Relaxed surfaces of TiN2Be (P63mc)

Miller indices refer to the conventional cell with roughly a = 2.9 Å, c = 9.4 Å. A slab's termination, or an adsorbate's site, needn't be the most stable one. Unless it was free, the lattice is the bulk crystal's, which may come from another functional.

A (10-10) slab (10 Be, 20 N and 10 Ti atoms), relaxed in r2SCAN:
40
Lattice="2.9477 0 0 0 9.4289 0 0 0 27.4639" pbc="T T F"
N 0 0.841 7.299
Be 0 2.389 7.669
Ti 1.474 0.071 8.166
N 1.474 3.201 8.219
Ti 0 4.419 9.079
N 0 8.065 9.113
Be 1.474 7.218 9.419
N 1.474 5.597 9.643
N 1.474 0.917 9.923
Be 1.474 2.546 9.977
N 0 3.404 10.696
Ti 0 9.291 10.741
Ti 1.474 4.901 11.59
N 1.474 8.243 11.847
N 0 5.851 12.344
Be 0 2.783 12.433
N 0 1.119 12.464
Be 0 7.514 12.598
N 1.474 3.539 13.167
Ti 1.474 0.222 13.285
Ti 0 4.937 14.179
N 0 8.253 14.297
Be 1.474 2.8 14.866
N 1.474 5.834 15
Be 1.474 7.497 15.031
N 1.474 1.136 15.119
N 0 3.528 15.617
Ti 0 0.187 15.874
Ti 1.474 4.576 16.723
N 1.474 8.118 16.768
N 0 5.632 17.541
Be 0 7.261 17.487
N 0 0.882 17.82
Be 0 2.504 18.045
N 1.474 3.35 18.351
Ti 1.474 9.134 18.385
N 0 7.915 19.245
Ti 0 4.786 19.297
Be 1.474 7.103 19.795
N 1.474 5.556 20.165

A (10-10) slab (10 Be, 20 N and 10 Ti atoms), relaxed in r2SCAN:
40
Lattice="2.9477 0 0 0 9.4289 0 0 0 28.3149" pbc="T T F"
N 1.474 3.459 7.533
Ti 0 4.464 8.089
Be 1.474 2.418 8.798
N 1.474 0.829 9.043
N 1.474 5.682 9.063
Ti 0 0.141 9.938
N 0 3.306 9.895
Be 1.474 6.708 10.332
Ti 1.474 4.482 10.53
N 1.474 8.18 10.954
N 0 5.865 11.412
N 0 1.061 11.661
Be 0 2.686 11.662
Be 0 7.537 11.814
N 1.474 3.482 12.42
Ti 1.474 0.153 12.575
Ti 0 4.929 13.127
N 0 8.244 13.412
N 1.474 5.843 14.043
Be 1.474 2.809 14.104
Be 1.474 7.524 14.211
N 1.474 1.129 14.272
N 0 3.53 14.903
Ti 0 0.215 15.187
Ti 1.474 4.867 15.74
N 1.474 8.196 15.895
Be 0 2.823 16.501
N 0 5.776 16.653
Be 0 7.401 16.653
N 0 1.15 16.903
N 1.474 3.466 17.361
Ti 1.474 9.197 17.785
Be 1.474 1.994 17.983
Ti 0 4.856 18.377
N 0 8.02 18.419
N 1.474 0.968 19.252
N 1.474 5.544 19.272
Be 1.474 7.133 19.517
Ti 0 9.178 20.226
N 1.474 8.174 20.782

A (21-30) slab (22 Be, 44 N and 22 Ti atoms), relaxed in r2SCAN:
88
Lattice="7.7989 0 0 0 9.4289 0 0 0 25.3135" pbc="T T F"
N 0.285 0.873 7.233
Be 0.378 2.44 7.641
N 1.761 3.389 7.802
Ti 1.721 9.172 7.834
Ti 3.279 4.673 8.124
N 5.149 1.043 8.175
N 4.92 5.665 8.169
N 3.332 8.051 8.207
Ti 6.834 0.248 8.52
Be 4.725 7.233 8.543
Be 5.374 2.55 8.606
N 6.864 3.263 8.712
Be 2.597 2.494 8.974
N 0.677 8.162 9.019
Ti 0.62 4.387 9.098
N 2.319 0.923 9.206
Ti 4.114 0.042 9.349
N 2.22 5.653 9.263
N 4.025 3.381 9.445
Be 2.284 7.331 9.383
Ti 5.6 4.876 9.718
N 5.725 8.166 9.677
Be 7.262 7.39 10.01
N 7.303 5.729 10.109
N 7.332 1.005 10.241
Be 7.253 2.658 10.39
Ti 1.219 9.426 10.598
N 1.075 3.465 10.697
Ti 2.765 4.785 11.014
N 2.78 8.082 11.025
N 4.527 1.002 11.158
Be 4.596 2.676 11.203
N 4.46 5.719 11.167
Ti 6.216 9.415 11.422
N 6.162 3.425 11.513
Be 4.239 7.314 11.459
Ti 7.712 4.882 11.83
N 0.016 8.148 11.851
N 1.72 1.06 12.155
Be 1.647 2.715 12.204
N 1.675 5.728 12.224
Be 1.657 7.419 12.248
Ti 3.408 0.112 12.425
N 3.364 3.411 12.471
N 4.992 8.126 12.842
Ti 4.948 4.827 12.889
N 6.681 1.013 13.09
Be 6.699 2.705 13.065
Be 6.709 7.43 13.109
N 6.636 5.775 13.159
Ti 0.644 0.168 13.484
N 0.541 3.434 13.462
N 2.194 8.14 13.8
Be 4.117 2.6 13.854
Ti 2.139 4.7 13.892
N 3.896 1.004 14.147
Be 3.76 7.39 14.11
N 3.829 5.717 14.156
Ti 5.591 0.07 14.3
N 5.576 3.368 14.288
N 7.281 8.18 14.617
Ti 7.137 4.711 14.716
Be 1.103 7.373 14.924
N 1.024 5.72 15.073
N 1.053 1.015 15.204
Be 1.094 2.676 15.304
Ti 2.756 0.162 15.596
N 2.63 3.451 15.636
Be 6.072 2.617 15.931
N 4.331 8.096 15.868
Ti 4.242 4.756 15.965
N 6.136 0.938 16.05
N 6.037 5.638 16.107
Ti 7.736 9.101 16.215
N 7.679 3.448 16.294
Be 5.759 7.209 16.34
N 1.492 7.977 16.602
Be 2.981 7.264 16.707
Be 3.631 2.519 16.771
Ti 1.522 4.962 16.793
N 3.436 0.95 17.144
N 5.024 3.337 17.106
N 3.207 5.757 17.139
Ti 5.077 9.388 17.189
Ti 6.635 4.458 17.479
N 6.595 8.104 17.511
Be 0.179 7.155 17.672
N 0.272 5.587 18.081
